Relaxed point defects in InAlS2 (C2/c)

Each is one defect in a periodic cell, named by the atoms that it adds and removes. Nearby atoms may have rearranged, and its site needn't be the most stable one. Unless it was free, the lattice is the bulk crystal's, which may come from another functional.

S in place of one Al atom (Al15In16S33, charge +3), loosely relaxed in r2SCAN:
64
Lattice="0 -10.2511 0 -10.2726 0 -0.3724 2.0443 0 -15.3842" pbc="T T T"
In -3.564 -7.312 -14.325
In 1.226 -1.97 -14.27
S -3.342 -1.573 -14.29
S -5.933 -9.096 -14.243
In -5.487 -3.78 -14.095
S 1.453 -6.993 -13.987
S -0.713 -4.127 -14.008
In -0.584 -9.102 -13.238
Al -4.73 -0.326 -13.015
Al -7.457 -8.045 -12.937
Al -2.176 -2.854 -12.844
Al 0.37 -5.571 -12.643
S -8.407 -4.132 -12.003
S -6.19 -1.692 -11.988
S -6.081 -6.584 -11.786
S -3.535 -4.295 -11.767
S -3.581 -9.248 -11.6
S -8.681 -9.313 -11.518
S -0.954 -1.672 -11.351
S -0.734 -6.616 -10.965
S -7.443 -5.455 -10.716
Al -4.897 -2.92 -10.653
Al -2.45 -0.396 -10.244
In -8.739 -1.688 -9.876
Al 0.31 -8.177 -9.66
In -3.381 -7.051 -9.569
In -6.066 -9.742 -9.438
S -6.354 -4.283 -9.429
In -1.634 -3.956 -9.4
S -3.895 -1.695 -9.067
S -1.412 -9.329 -8.755
S -8.731 -7.927 -8.091
S -4.739 -8.489 -6.834
S -6.979 -1.115 -6.83
S -1.917 -6.115 -6.669
S 0.499 -3.433 -6.675
In -6.779 -6.212 -6.404
In -1.923 -1.193 -6.174
In -4.965 -3.223 -6.129
In -0.097 -7.759 -5.914
Al -8.525 -2.231 -5.626
Al -5.965 -9.856 -5.494
Al -3.439 -7.314 -5.436
Al -0.801 -4.614 -5.314
S -7.334 -8.489 -4.358
S -1.991 -8.62 -4.278
S -7.237 -3.426 -4.174
S -4.597 -5.936 -4.122
S -2.209 -3.435 -4.065
S -4.679 -0.894 -4.143
S 0.344 -6.052 -3.984
S 0.478 -0.827 -4.029
Al -5.957 -7.331 -2.987
Al -8.547 -4.811 -2.989
Al -3.357 -9.869 -2.855
Al -0.828 -2.197 -2.799
In -7.741 -1.246 -2.284
In -2.441 -6.027 -2.007
In -9.258 -8.455 -1.752
In -4.508 -2.877 -1.786
S -9.868 -3.447 -1.746
S -4.598 -8.485 -1.604
S -7.392 -6.196 -1.643
S -2.211 -0.982 -1.478

S in place of one Al atom (Al15In16S33, charge +1, atomic moments summing to 1.2 μB), loosely relaxed in r2SCAN:
64
Lattice="0 -10.2511 0 -10.2726 0 -0.3724 2.0443 0 -15.3842" pbc="T T T"
S -6.074 -9.364 -14.414
In -4.068 -7.207 -14.346
S -3.606 -1.77 -14.323
S 1.473 -6.977 -14.211
S -0.914 -4.115 -14.225
In 1.012 -1.879 -14.09
In -5.664 -3.981 -13.787
In -0.709 -9.024 -13.454
Al -7.512 -8.156 -13.163
Al 0.292 -5.528 -12.955
Al -4.866 -0.437 -13.022
Al -2.325 -2.94 -12.902
S -8.527 -4.261 -12.114
S -8.746 -9.413 -11.77
S -6.241 -6.793 -11.831
S -3.658 -9.308 -11.725
S -6.173 -1.76 -11.742
S -3.564 -4.309 -11.579
S -0.962 -6.68 -11.487
S -1.015 -1.702 -11.537
S -7.886 -5.87 -10.964
Al -2.419 -0.361 -10.398
Al -4.819 -2.896 -10.349
Al 0.403 -7.906 -10.145
In -3.539 -7.036 -9.663
In -8.388 -2.235 -9.662
In -6.625 -9.256 -9.59
In -1.316 -3.924 -9.597
S -1.375 -9.057 -9.173
S -6.165 -3.972 -8.897
S -3.506 -1.7 -8.939
S -8.816 -7.57 -8.531
In -5.173 -2.722 -6.914
In -0.411 -8.591 -6.763
S -4.479 -8.519 -6.673
S -7.012 -0.881 -6.675
S -1.789 -6.211 -6.528
S 0.565 -3.299 -6.47
In -6.999 -6.268 -6.21
In -1.496 -1.109 -5.771
Al -8.428 -2.157 -5.387
Al -5.723 -9.793 -5.326
Al -3.295 -7.3 -5.214
Al -0.604 -4.774 -5.201
S -7.168 -8.559 -4.157
S -9.596 -6.026 -4.247
S -9.73 -0.786 -4.159
S -7.067 -3.359 -4.088
S -4.448 -0.894 -4.069
S -4.582 -5.897 -4.028
S -1.991 -3.4 -4.041
S -1.986 -8.449 -3.758
Al -8.455 -4.671 -2.872
Al -5.878 -7.292 -2.822
Al -3.352 -9.818 -2.623
Al -0.726 -2.213 -2.572
In -9.556 -8.193 -2.206
In -4.381 -3.191 -2.1
In -7.469 -1.093 -2.049
In -2.518 -6.259 -1.862
S -7.29 -6.089 -1.542
S -9.704 -3.357 -1.522
S -4.655 -8.485 -1.336
S -2.203 -1.036 -1.332

S in place of one Al atom (Al15In16S33, charge +4, atomic moments summing to 0.6 μB), loosely relaxed in r2SCAN:
64
Lattice="0 -10.2511 0 -10.2726 0 -0.3724 2.0443 0 -15.3842" pbc="T T T"
In -3.938 -6.92 -14.574
S -5.962 -9.1 -14.252
In 1.358 -2.036 -14.346
S -3.279 -1.566 -14.331
In -5.374 -3.676 -14.131
S -0.684 -4.154 -14
S 1.236 -7.209 -13.893
Al -4.642 -0.269 -13.073
Al -7.467 -8.11 -12.902
Al -2.118 -2.83 -12.86
In -0.575 -8.94 -12.626
Al 0.349 -5.576 -12.602
S -8.364 -4.16 -12.058
S -6.118 -1.627 -12.025
S -6.068 -6.595 -11.865
S -3.484 -4.266 -11.774
S -3.396 -9.204 -11.693
S -8.657 -9.327 -11.368
S -0.903 -1.62 -11.373
S -0.703 -6.641 -10.869
S -7.399 -5.466 -10.753
Al -4.869 -2.895 -10.695
Al -2.417 -0.389 -10.239
In -8.75 -1.875 -9.764
Al 0.344 -8.174 -9.481
In -3.424 -7.064 -9.508
S -6.315 -4.283 -9.473
In -6.035 -9.76 -9.413
In -1.671 -3.929 -9.378
S -3.88 -1.676 -9.091
S -1.43 -9.327 -8.716
S -8.699 -7.994 -7.953
S -6.974 -1.129 -6.892
S -4.736 -8.505 -6.848
S -1.875 -6.177 -6.682
S 0.502 -3.476 -6.703
In -6.761 -6.184 -6.452
In -2.011 -1.139 -6.161
In -4.941 -3.262 -6.115
In -0.054 -7.803 -5.761
Al -8.537 -2.231 -5.682
Al -5.989 -9.867 -5.532
Al -3.429 -7.327 -5.454
Al -0.833 -4.623 -5.343
S -7.363 -8.475 -4.42
S -2.027 -8.643 -4.254
S -4.599 -5.945 -4.152
S -7.252 -3.429 -4.221
S -2.226 -3.416 -4.101
S -4.73 -0.89 -4.142
S 0.472 -0.816 -4.09
S 0.27 -6.027 -3.931
Al -5.974 -7.342 -3.035
Al -8.569 -4.788 -3.015
Al -3.415 -9.873 -2.829
Al -0.847 -2.166 -2.843
In -7.676 -1.268 -2.327
In -2.534 -6.025 -1.982
In -9.28 -8.571 -1.922
S -9.87 -3.404 -1.785
In -4.436 -2.93 -1.803
S -7.435 -6.221 -1.701
S -4.661 -8.477 -1.604
S -2.232 -0.99 -1.489

S in place of one Al atom (Al15In16S33, charge +2, atomic moments summing to 0.6 μB), loosely relaxed in r2SCAN:
64
Lattice="0 -10.2511 0 -10.2726 0 -0.3724 2.0443 0 -15.3842" pbc="T T T"
In -3.947 -6.938 -14.466
S -5.891 -9.087 -14.295
In 1.216 -1.884 -14.289
S -3.302 -1.557 -14.287
S 1.485 -6.97 -14.087
S -0.699 -4.075 -14.068
In -5.399 -3.681 -14.105
In -0.654 -9.164 -13.359
Al -7.446 -8.047 -13.041
Al -4.662 -0.249 -13.023
Al 0.401 -5.548 -12.757
Al -2.148 -2.851 -12.841
S -8.334 -4.095 -12.161
S -6.121 -1.649 -12.021
S -6.067 -6.609 -11.826
S -3.529 -4.269 -11.765
S -8.678 -9.347 -11.67
S -3.439 -9.22 -11.643
S -0.925 -1.704 -11.328
S -0.747 -6.571 -11.116
S -7.428 -5.405 -10.818
Al -4.854 -2.858 -10.645
Al -2.414 -0.392 -10.238
In -8.616 -1.678 -10.057
Al 0.364 -8.099 -9.866
In -3.328 -7.098 -9.564
S -6.36 -4.249 -9.499
In -1.65 -3.958 -9.36
In -6.366 -9.386 -9.284
S -3.816 -1.702 -9.045
S -1.287 -9.275 -8.832
S -8.619 -7.544 -8.452
S -7.031 -1.083 -6.789
S -4.654 -8.583 -6.715
S -1.907 -6.235 -6.562
S 0.451 -3.417 -6.606
In -6.788 -6.179 -6.259
In -0.024 -8.075 -6.249
In -4.948 -3.195 -6.062
In -1.786 -1.187 -6.016
Al -8.545 -2.234 -5.562
Al -5.94 -9.914 -5.416
Al -3.403 -7.393 -5.274
Al -0.763 -4.736 -5.257
S -7.323 -8.526 -4.318
S -7.253 -3.422 -4.117
S 0.47 -6.112 -3.983
S -4.628 -5.977 -4.031
S -2.188 -3.488 -4.045
S -4.768 -0.974 -4
S -2.096 -8.616 -3.913
S 0.44 -0.855 -3.943
Al -8.616 -4.789 -2.956
Al -5.996 -7.372 -2.9
Al -3.5 -9.894 -2.702
Al -0.853 -2.246 -2.724
In -9.496 -8.376 -2.151
In -7.675 -1.231 -2.185
In -2.487 -6.347 -1.943
In -4.357 -3.157 -1.757
S -9.896 -3.453 -1.652
S -7.472 -6.219 -1.627
S -4.767 -8.548 -1.42
S -2.295 -1.079 -1.411

S in place of one In atom (Al16In15S33, charge +3), loosely relaxed in r2SCAN:
64
Lattice="0 -10.2511 0 -10.2726 0 -0.3724 2.0443 0 -15.3842" pbc="T T T"
S -6.119 -9.381 -14.561
S 1.31 -6.952 -14.395
S -3.957 -2.152 -14.427
In -0.634 -9.277 -14.321
S -0.962 -4.136 -14.317
In -3.586 -7.465 -13.944
In 1.165 -2.085 -13.901
Al -7.408 -7.903 -13.515
In -5.406 -3.965 -13.329
Al -5.095 -0.534 -13.134
Al 0.139 -5.591 -12.984
Al -2.309 -2.962 -12.982
S -6.184 -6.261 -12.428
S -6.372 -2.025 -11.953
S -3.972 -9.416 -11.801
S -8.442 -9.209 -11.793
S -1.247 -6.928 -11.832
S -1.153 -1.548 -11.715
S -3.549 -4.307 -11.6
S 1.169 -4.203 -11.538
Al -7.56 -5.324 -10.812
Al -0.052 -8.118 -10.467
Al -2.594 -0.336 -10.47
Al -4.95 -2.941 -10.351
S -7.492 -8.7 -10.009
S -8.635 -7.01 -9.556
In -1.266 -3.571 -9.476
S -6.418 -4.227 -9.244
S -1.329 -9.279 -9.101
In -3.457 -7.096 -9.115
In -8.469 -1.914 -9.099
S -3.743 -1.653 -9.039
S -4.547 -8.455 -6.674
S -6.941 -1.039 -6.667
S -1.774 -6.134 -6.487
S 0.688 -3.434 -6.431
In -4.841 -3.163 -6.137
In -6.755 -6.263 -6.013
In 0.326 -8.262 -5.826
In -1.652 -1.088 -5.838
Al -5.768 -9.835 -5.377
Al -8.364 -2.214 -5.359
Al -3.254 -7.303 -5.233
Al -0.622 -4.731 -5.139
S -7.098 -8.529 -4.087
S -9.705 -6.017 -4.081
S -4.501 -0.924 -4.084
S -9.664 -0.828 -4.146
S -4.551 -5.938 -3.98
S -7.075 -3.439 -3.976
S -1.931 -8.544 -3.887
S -1.962 -3.398 -3.907
Al -3.302 -9.875 -2.691
Al -5.807 -7.295 -2.672
Al -8.432 -4.731 -2.708
Al -0.653 -2.193 -2.49
In -9.392 -8.39 -2.155
In -4.363 -3.313 -2.053
In -7.376 -1.095 -2.104
In -2.112 -6.087 -1.966
S -7.246 -6.116 -1.385
S -9.683 -3.373 -1.398
S -4.554 -8.605 -1.318
S -2.142 -0.971 -1.302

S in place of one In atom (Al16In15S33, charge +1), loosely relaxed in r2SCAN:
64
Lattice="0 -10.2511 0 -10.2726 0 -0.3724 2.0443 0 -15.3842" pbc="T T T"
S -5.882 -9.059 -14.485
S -3.383 -1.482 -14.422
S 1.759 -6.575 -14.199
S -0.895 -4.094 -14.177
In 1.178 -2.026 -14.08
In -3.75 -6.809 -13.916
In -6.555 -4.44 -13.855
In -1.244 -9.643 -13.801
Al -7.278 -7.857 -13.218
Al -4.701 -0.174 -13.18
Al -2.317 -2.816 -12.956
Al 0.32 -5.472 -12.836
S -8.565 -9.391 -11.993
S -6.252 -1.417 -11.957
S -6.065 -6.584 -11.854
S -3.472 -9.195 -11.786
S -0.933 -6.914 -11.693
S -3.71 -4.083 -11.736
S -0.983 -1.638 -11.557
S 1.504 -4.137 -11.465
S -6.953 -10.05 -10.834
Al -7.503 -5.469 -10.517
Al -4.971 -2.773 -10.426
Al -2.365 -0.309 -10.377
Al 0.312 -8.003 -10.195
In -1.565 -3.86 -9.62
In -3.263 -7.078 -9.319
In -8.801 -2.097 -9.25
S -8.618 -6.902 -9.21
S -6.442 -3.933 -9.214
S -3.719 -1.543 -9.066
S -1.147 -9.231 -9.01
S -4.59 -8.515 -6.67
S -6.996 -1.06 -6.705
S -1.829 -6.202 -6.501
S 0.593 -3.469 -6.412
In -4.981 -3.204 -6.288
In 0.322 -8.231 -6.076
In -6.706 -6.365 -6.144
In -1.728 -1.141 -5.879
Al -5.83 -9.892 -5.378
Al -8.429 -2.226 -5.396
Al -3.289 -7.374 -5.231
Al -0.706 -4.794 -5.141
S -9.745 -6.091 -4.155
S -9.742 -0.846 -4.19
S -7.179 -8.569 -4.138
S -4.579 -5.998 -3.98
S -7.118 -3.436 -4.015
S -2.082 -3.45 -3.973
S -4.59 -0.95 -4.029
S -1.991 -8.609 -3.863
Al -8.495 -4.773 -2.839
Al -3.387 -9.889 -2.655
Al -5.885 -7.356 -2.736
Al -0.766 -2.235 -2.609
In -9.432 -8.305 -2.048
In -7.555 -1.222 -2.038
In -2.371 -6.378 -1.863
In -4.338 -3.224 -1.935
S -9.771 -3.413 -1.552
S -7.339 -6.158 -1.482
S -4.615 -8.558 -1.312
S -2.227 -1.071 -1.336

Al in place of one S atom (Al17In16S31, charge +1), relaxed in r2SCAN:
64
Lattice="0 -10.2511 0 -10.2726 0 -0.3724 2.0443 0 -15.3842" pbc="T T T"
S -1.158 -4.271 -14.492
S -3.634 -1.722 -14.363
S 1.503 -6.835 -14.314
S -5.961 -9.114 -14.233
In 1.168 -2.37 -14.219
In -3.778 -7.225 -14.065
In -5.785 -4.017 -13.858
In -0.558 -9.067 -13.69
Al -7.516 -7.872 -13.125
Al 0.246 -5.405 -13.086
Al -2.38 -3.034 -13.055
Al -4.872 -0.424 -12.988
S -8.698 -9.347 -11.885
S -6.522 -6.355 -11.786
S -6.24 -1.792 -11.815
S -3.442 -9.519 -11.679
S -1.015 -6.776 -11.72
S -3.645 -4.368 -11.75
S -0.851 -1.954 -11.665
Al 0.735 -3.666 -11.191
Al -4.884 -2.982 -10.462
Al 0.226 -8.012 -10.308
Al -7.79 -5.226 -10.264
Al -2.214 -0.583 -10.337
In -6.672 -8.742 -9.795
In -3.422 -7.452 -9.537
In -1.726 -4.45 -9.422
In -8.218 -1.851 -9.366
S -1.176 -9.297 -9.061
S -8.87 -6.855 -9.122
S -3.433 -1.96 -9.052
S -6.301 -4.04 -9.04
S -4.556 -8.483 -6.709
S -6.941 -1.019 -6.692
S -1.829 -6.137 -6.553
S 0.565 -3.349 -6.547
In -4.87 -3.166 -6.159
In -6.798 -6.278 -6.097
In 0.247 -8.272 -6.033
In -1.674 -1.11 -5.943
Al -8.442 -2.191 -5.464
Al -5.788 -9.823 -5.385
Al -3.293 -7.305 -5.275
Al -0.663 -4.719 -5.228
S -9.711 -6.041 -4.25
S -7.178 -8.535 -4.169
S -9.724 -0.801 -4.234
S -7.142 -3.402 -4.069
S -4.597 -5.933 -4.039
S -2.052 -3.403 -4.039
S -4.6 -0.894 -4.018
S -1.994 -8.534 -3.894
Al -8.5 -4.745 -2.876
Al -5.874 -7.311 -2.786
Al -3.371 -9.832 -2.671
Al -0.754 -2.192 -2.658
In -7.488 -1.099 -2.148
In -2.334 -6.262 -1.975
In -9.372 -8.27 -1.926
In -4.374 -3.104 -1.804
S -9.79 -3.4 -1.592
S -7.34 -6.137 -1.522
S -2.199 -1.025 -1.36
S -4.609 -8.487 -1.348

Al in place of one S atom (Al17In16S31, charge +3), loosely relaxed in r2SCAN:
64
Lattice="0 -10.2511 0 -10.2726 0 -0.3724 2.0443 0 -15.3842" pbc="T T T"
S -6.147 -9.122 -14.25
S -3.646 -1.571 -14.35
In -3.961 -7.059 -14.172
S -0.868 -3.955 -14.197
In 1.267 -2 -14.183
S 1.54 -6.732 -14.054
In -5.771 -3.637 -14.037
In -0.504 -8.961 -13.463
Al -2.314 -2.728 -12.968
Al -4.888 -0.26 -13.001
Al -7.494 -7.858 -12.929
Al 0.221 -5.396 -12.82
S -1.222 -6.713 -11.7
S -6.056 -6.642 -11.701
S -3.582 -4.089 -11.658
S -6.283 -1.532 -11.749
S -3.676 -9.203 -11.634
S -1.016 -1.571 -11.483
S -8.772 -8.968 -11.429
S 1.336 -4.074 -11.352
Al -7.221 -5.044 -10.82
Al -4.946 -2.759 -10.417
Al -2.375 -0.191 -10.294
Al -0.009 -7.624 -10.005
In -8.751 -1.428 -9.923
In -1.684 -3.606 -9.755
In -3.564 -6.844 -9.703
In -6.063 -9.393 -9.626
S -6.315 -4.001 -9.144
S -3.576 -1.652 -9.01
S -1.338 -9.064 -8.885
Al -0.184 -5.549 -8.233
S -4.518 -8.808 -6.781
S -6.897 -1.238 -6.849
S 0.607 -3.916 -6.653
S -1.881 -6.174 -6.618
In -6.69 -6.532 -6.209
In -4.735 -3.401 -6.175
In -2.003 -1.005 -5.985
In 0.674 -8.661 -5.662
Al -8.342 -2.492 -5.683
Al -5.811 -10.089 -5.441
Al -3.256 -7.601 -5.4
Al -0.733 -4.947 -5.116
S -9.674 -1.121 -4.497
S -7.118 -3.73 -4.271
S -7.176 -8.764 -4.218
S -4.547 -6.202 -4.184
S -4.569 -1.118 -4.062
S -1.934 -8.792 -4.031
S -2.084 -3.578 -4.015
S 0.457 -6.283 -3.784
Al -5.834 -7.526 -2.862
Al -8.495 -4.934 -2.941
Al -3.342 -10.016 -2.724
Al -0.703 -2.359 -2.737
In -7.475 -1.338 -2.321
In -2.326 -6.469 -1.962
In -4.185 -3.307 -1.786
S -9.693 -3.508 -1.661
In -9.36 -8.376 -1.628
S -7.278 -6.301 -1.603
S -4.566 -8.67 -1.413
S -2.108 -1.156 -1.428

Al in place of one S atom (Al17In16S31, charge +5), loosely relaxed in r2SCAN:
64
Lattice="0 -10.2511 0 -10.2726 0 -0.3724 2.0443 0 -15.3842" pbc="T T T"
S -5.989 -9.325 -14.397
S -3.649 -1.815 -14.441
In -0.802 -9.255 -14.312
S 1.516 -6.986 -14.258
S -0.891 -4.205 -14.304
In -5.771 -3.927 -14.27
In -3.943 -7.186 -14.072
In 1.225 -2.062 -13.986
Al -7.487 -8.158 -13.185
Al -2.349 -3.003 -13.082
Al -4.837 -0.474 -13.051
Al 0.295 -5.616 -13.007
S -6.217 -6.913 -11.791
S -6.203 -1.803 -11.833
S -3.555 -9.426 -11.719
S 1.453 -9.526 -11.614
S -3.492 -4.345 -11.618
S -1.066 -1.869 -11.556
S -1.103 -6.639 -11.509
S 1.318 -4.224 -11.495
Al -7.197 -5.174 -10.96
Al -0.188 -8.457 -10.679
Al -4.886 -2.973 -10.425
In -1.235 -4.148 -10.266
Al -2.415 -0.502 -10.309
In -8.652 -1.393 -9.972
In -3.981 -7.047 -9.78
In -5.841 -9.9 -9.486
S -6.254 -4.287 -9.223
S -1.134 -9.451 -9.003
S -3.781 -1.673 -8.965
Al -1.118 -4.18 -7.615
S -4.585 -8.513 -6.761
S -6.947 -1.018 -6.724
S -1.757 -5.978 -6.437
S 0.697 -3.73 -6.393
In -6.737 -6.291 -6.122
In -4.938 -3.214 -6.133
In -9.509 -8.453 -5.972
In -2.007 -0.895 -5.85
Al -8.407 -2.148 -5.455
Al -5.774 -9.861 -5.384
Al -3.355 -7.332 -5.32
Al -0.593 -4.831 -4.821
S -7.111 -8.574 -4.102
S -1.946 -8.584 -4.094
S -4.562 -5.914 -4.076
S -7.156 -3.456 -4.128
S -4.459 -0.936 -4.104
S -9.723 -6.179 -3.895
S 0.518 -0.801 -3.938
S -1.985 -3.438 -3.798
Al -5.808 -7.275 -2.768
Al -8.432 -4.73 -2.753
Al -3.294 -9.81 -2.734
Al -0.658 -2.134 -2.531
In -7.359 -1.072 -2.106
In -4.324 -3.161 -1.881
In -2.276 -6.181 -1.807
In -9.269 -8.411 -1.747
S -9.594 -3.266 -1.467
S -4.554 -8.535 -1.383
S -7.199 -6.089 -1.437
S -2.122 -0.892 -1.335

Al in place of one S atom (Al17In16S31, charge -1), relaxed in r2SCAN:
64
Lattice="0 -10.2511 0 -10.2726 0 -0.3724 2.0443 0 -15.3842" pbc="T T T"
S -3.89 -1.991 -14.473
S -6.158 -9.451 -14.431
S -0.938 -4.136 -14.381
S 1.656 -6.767 -14.279
In -3.965 -7.42 -13.829
In -0.743 -8.494 -13.723
In -5.976 -4.629 -13.731
In 0.999 -1.939 -13.733
Al -7.526 -8.135 -13.206
Al -2.477 -3.07 -13.1
Al -5.067 -0.673 -13.099
Al 0.609 -5.154 -13
S 1.245 -9.433 -11.788
S -6.238 -7.014 -11.767
S -3.634 -4.492 -11.801
S -1.238 -1.748 -11.776
S -3.928 -9.547 -11.741
S -6.337 -2.089 -11.717
S -0.745 -6.436 -11.628
Al -8.413 -3.567 -11.612
Al -2.487 -0.435 -10.46
Al -7.387 -5.546 -10.366
Al -4.802 -3.2 -10.38
Al 0.247 -8.001 -10.334
In -8.453 -1.117 -9.983
In -1.014 -3.989 -9.749
In -6.257 -9.045 -9.548
In -3.624 -6.889 -9.399
S -1.243 -9.269 -9.212
S -8.664 -7.051 -9.183
S -3.643 -1.795 -9.075
S -5.765 -4.676 -8.976
S -6.976 -0.994 -6.705
S -4.57 -8.478 -6.632
S -1.866 -6.1 -6.523
S 0.538 -3.345 -6.512
In -4.822 -3.028 -6.391
In 0.157 -8.246 -6.218
In -6.849 -6.234 -6.09
In -1.612 -1.166 -5.95
Al -8.439 -2.185 -5.457
Al -5.834 -9.841 -5.35
Al -3.3 -7.28 -5.231
Al -0.691 -4.691 -5.192
S -7.225 -8.523 -4.172
S -9.755 -6.024 -4.22
S -9.745 -0.81 -4.219
S -7.152 -3.416 -4.076
S -4.615 -5.903 -4.021
S -2.06 -3.384 -3.967
S -4.583 -0.892 -4.034
S -1.992 -8.497 -3.861
Al -8.535 -4.71 -2.865
Al -5.918 -7.294 -2.807
Al -3.388 -9.816 -2.691
Al -0.76 -2.166 -2.58
In -7.554 -1.202 -2.052
In -9.437 -8.232 -2.044
In -2.441 -6.265 -1.91
In -4.287 -3.064 -1.772
S -7.373 -6.125 -1.538
S -9.753 -3.352 -1.533
S -4.657 -8.484 -1.391
S -2.224 -0.959 -1.34

Al in place of one S atom (Al17In16S31, charge -3), loosely relaxed in r2SCAN:
64
Lattice="0 -10.2511 0 -10.2726 0 -0.3724 2.0443 0 -15.3842" pbc="T T T"
S -6.048 -9.197 -14.467
S -3.578 -1.769 -14.522
S 1.574 -6.83 -14.261
S -0.81 -4.095 -14.297
In -4.008 -7.007 -13.914
In -5.78 -4.006 -13.859
In -0.705 -9.108 -13.616
In 1.299 -1.981 -13.592
Al -7.476 -8.011 -13.171
Al -4.831 -0.382 -13.238
Al -2.289 -2.933 -13.053
Al 0.332 -5.505 -12.945
S -3.517 -9.332 -11.978
S -6.165 -1.716 -12.026
S -6.169 -6.739 -11.852
S -3.607 -4.306 -11.867
S -0.97 -1.672 -11.759
S -1.086 -6.755 -11.734
S 1.474 -9.356 -11.568
S 1.531 -4.189 -11.571
Al -4.813 -2.904 -10.625
Al -2.395 -0.459 -10.57
Al -7.524 -5.475 -10.471
Al 0.162 -7.984 -10.254
In -4.035 -7.717 -9.555
In -7.825 -1.378 -9.581
In -6.946 -8.682 -9.522
In -0.602 -4.724 -9.434
S -6.315 -3.917 -9.322
S -1.454 -9.204 -9.22
S -3.672 -1.641 -9.225
Al -8.838 -6.859 -8.745
In -0.131 -8.678 -6.665
In -7.542 -5.539 -6.662
S -6.926 -1.033 -6.59
S -4.298 -8.784 -6.513
S -1.914 -6.112 -6.451
S 0.703 -3.441 -6.375
In -5.088 -3.706 -6.153
In -2.527 -1.092 -6.187
Al -8.414 -2.133 -5.324
Al -5.781 -9.9 -5.236
Al -3.245 -7.346 -5.135
Al -0.666 -4.765 -5.13
S -9.531 -6.029 -4.291
S -7.169 -8.551 -4.15
S -9.74 -0.788 -4.13
S -4.551 -5.962 -3.947
S -2.009 -3.481 -3.887
S -7.085 -3.265 -3.865
S -4.542 -0.905 -3.834
S -1.945 -8.457 -3.653
Al -5.905 -7.319 -2.783
Al -8.469 -4.704 -2.823
Al -0.744 -2.194 -2.57
Al -3.343 -9.802 -2.523
In -9.431 -8.277 -2.222
In -7.688 -1.113 -2.003
In -2.549 -6.267 -1.802
In -4.19 -3.156 -1.759
S -7.327 -6.126 -1.505
S -9.773 -3.416 -1.513
S -4.652 -8.459 -1.269
S -2.168 -1.011 -1.251

Al in place of one S atom (Al17In16S31, charge +2, atomic moments summing to 0.4 μB), loosely relaxed in r2SCAN:
64
Lattice="0 -10.2511 0 -10.2726 0 -0.3724 2.0443 0 -15.3842" pbc="T T T"
S -1.003 -4.198 -14.359
S -5.978 -9.179 -14.265
In 1.26 -2.254 -14.262
S -3.642 -1.738 -14.339
In -3.863 -7.215 -14.159
S 1.549 -6.759 -14.204
In -5.784 -3.906 -13.863
In -0.572 -9.037 -13.713
Al -7.491 -7.941 -13.11
Al -2.359 -3.001 -13.013
Al -4.873 -0.428 -12.962
Al 0.207 -5.481 -12.938
S -8.716 -9.389 -11.882
S -6.373 -6.5 -11.785
S -6.258 -1.753 -11.765
S -1.095 -6.866 -11.718
S -3.635 -4.363 -11.74
S -0.851 -1.867 -11.661
S -3.501 -9.515 -11.599
Al 0.511 -3.624 -10.853
Al -4.901 -2.982 -10.472
Al -7.691 -5.374 -10.377
Al 0.204 -8.059 -10.309
Al -2.244 -0.588 -10.296
In -6.685 -8.849 -9.795
In -3.347 -7.441 -9.469
In -1.858 -4.461 -9.427
S -8.92 -6.807 -9.19
In -8.28 -2.05 -9.24
S -6.345 -4.092 -9.103
S -1.187 -9.313 -9.018
S -3.421 -2.042 -9.02
S -4.541 -8.466 -6.766
S -6.962 -1.027 -6.749
S -1.829 -6.075 -6.598
S 0.582 -3.329 -6.554
In -6.838 -6.25 -6.131
In -4.832 -3.215 -6.077
In 0.299 -8.286 -5.967
In -1.683 -1.067 -5.952
Al -5.784 -9.816 -5.453
Al -8.435 -2.172 -5.461
Al -3.289 -7.273 -5.329
Al -0.659 -4.698 -5.243
S -9.71 -6.024 -4.269
S -7.172 -8.535 -4.22
S -9.707 -0.767 -4.242
S -4.595 -5.918 -4.079
S -7.124 -3.378 -4.075
S -2.048 -3.38 -4.057
S -4.587 -0.88 -4.075
S -1.993 -8.503 -3.939
Al -8.492 -4.725 -2.896
Al -5.874 -7.304 -2.833
Al -3.362 -9.818 -2.714
Al -0.74 -2.166 -2.679
In -7.468 -1.073 -2.15
In -9.385 -8.236 -1.977
In -2.357 -6.269 -1.989
In -4.29 -3.124 -1.865
S -7.334 -6.132 -1.556
S -9.777 -3.377 -1.617
S -4.609 -8.481 -1.396
S -2.192 -1.002 -1.392

Al in place of one S atom (Al17In16S31, charge +4, atomic moments summing to 0.5 μB), loosely relaxed in r2SCAN:
64
Lattice="0 -10.2511 0 -10.2726 0 -0.3724 2.0443 0 -15.3842" pbc="T T T"
S -6.009 -9.299 -14.398
S -3.621 -1.812 -14.41
In -0.815 -9.293 -14.287
S -0.893 -4.215 -14.278
S 1.481 -6.972 -14.221
In -5.714 -3.919 -14.179
In -3.961 -7.16 -14.039
In 1.235 -2.116 -13.897
Al -7.509 -8.145 -13.173
Al -4.849 -0.457 -13.069
Al -2.325 -3.007 -13.031
Al 0.259 -5.619 -12.941
S -6.241 -1.778 -11.879
S -6.224 -6.921 -11.765
S -3.603 -9.39 -11.728
S 1.46 -9.526 -11.582
S -3.535 -4.322 -11.614
S -1.141 -6.657 -11.475
S 1.314 -4.22 -11.471
S -1.084 -1.829 -11.531
Al -7.211 -5.172 -10.955
Al -0.208 -8.462 -10.68
Al -4.934 -2.944 -10.458
Al -2.453 -0.468 -10.326
In -1.312 -4.096 -10.026
In -8.747 -1.411 -9.93
In -3.938 -6.975 -9.747
In -5.913 -9.863 -9.522
S -6.269 -4.269 -9.225
S -1.146 -9.46 -8.998
S -3.887 -1.589 -9.015
Al -1.54 -3.717 -7.315
S -4.55 -8.48 -6.772
S -6.905 -1.068 -6.749
S -1.746 -5.939 -6.482
S 0.681 -3.721 -6.451
In -4.93 -3.29 -6.242
In -6.712 -6.358 -6.147
In -1.96 -1.074 -5.874
In 0.713 -8.51 -5.645
Al -8.416 -2.205 -5.51
Al -5.717 -9.893 -5.438
Al -3.29 -7.274 -5.347
Al -0.515 -4.874 -4.881
S -9.734 -0.83 -4.331
S -4.344 -0.956 -4.195
S -7.064 -8.638 -4.137
S -1.909 -8.519 -4.072
S -4.564 -5.936 -4.065
S -7.121 -3.44 -4.14
S -9.625 -6.198 -3.953
S -1.911 -3.491 -3.798
Al -3.224 -9.83 -2.771
Al -5.789 -7.331 -2.783
Al -8.372 -4.741 -2.777
Al -0.616 -2.155 -2.531
In -7.377 -1.115 -2.137
In -2.241 -6.225 -1.879
In -4.276 -3.15 -1.892
In -9.269 -8.384 -1.775
S -7.187 -6.141 -1.463
S -9.546 -3.287 -1.482
S -4.521 -8.598 -1.417
S -2.081 -0.908 -1.341
